LuInS2 (P63/mmc)

This crystal was modelled from ScInS2 (P63/mmc; itself a constructed crystal) by replacing Sc by Lu.

Method
We optimised the atoms and lattice with plane-wave HSE06 in our DFT code, keeping the symmetry. For comparison we relaxed it with r2SCAN (our DFT code) and the machine-learned potential MACE-MPA-0.

Computing times, on virtual CPUs of a shared AMD EPYC server
Method | k-points | One run
HSE06 (our DFT code) | 8×8×2 | 80 s on 4 CPUs
HSE06 (VASP) | 4×4×1 | not given
r2SCAN (our DFT code) | 8×8×2 | 34 s on 1 CPU
mBEEF (VASP) | 8×8×2 | not given
mBJ (VASP) | 8×8×2 | not given
LC-ωPBE (our DFT code) | 4×4×1 | 50 s on 1 CPU
MACE-MPA-0 | n/a | under 1 s on 1 CPU
One run is the wall time to compute the 8-atom cell from scratch, at fixed geometry with those k-points, plus any analysis of its bands, orbitals and charges, which differs between methods. Semilocal runs correct the energies, forces and stresses of HSE06 (VASP) for a coarse k-mesh, and a single run's time leaves them out.

The formation energy's elemental references include the S8 molecule.

Structure
data_LuInS2
_symmetry_space_group_name_H-M 'P63/mmc'
_symmetry_Int_Tables_number 194
_cell_length_a 3.896
_cell_length_b 3.896
_cell_length_c 15.082
_cell_angle_alpha 90
_cell_angle_beta 90
_cell_angle_gamma 120
loop_
_atom_site_label
_atom_site_fract_x
_atom_site_fract_y
_atom_site_fract_z
S1 0.6667 0.3333 0.0985
Lu1 0 0 0
In1 0.3333 0.6667 0.25

Lu has 6 S at 2.70 Å; In has 6 S at 3.21 Å.

Properties
Band gap (eV): HSE06 gives 1.21, r2SCAN gives 0.87
Formation energy (eV/atom): HSE06 gives −1.529, r2SCAN gives −1.606, MACE-MPA-0 gives −1.410
Volume per atom (Å³): HSE06 gives 24.78, r2SCAN gives 24.47, MACE-MPA-0 gives 24.86
Bulk modulus (GPa): MACE-MPA-0 gives 38
Harmonic-mean electron mass (m_e): r2SCAN gives 0.370
Harmonic-mean hole mass (m_e): r2SCAN gives 0.31

In HSE06 the gap is indirect; the valence edge is mainly S p and In s. LC-ωPBE typically makes a semiconductor's gap 4.5 eV too wide. The hybrid LC-ωPBE in our DFT code disagrees on the band gap, giving 5.15 eV. PBEsol in our DFT code disagrees on the band gap, giving 0.45 eV.

Stability
At 0 K, PBEsol in our DFT code finds no imaginary vibration at the zone centre, though r2SCAN finds it unstable, with imaginary vibration at the zone centre (down to 34i cm⁻¹).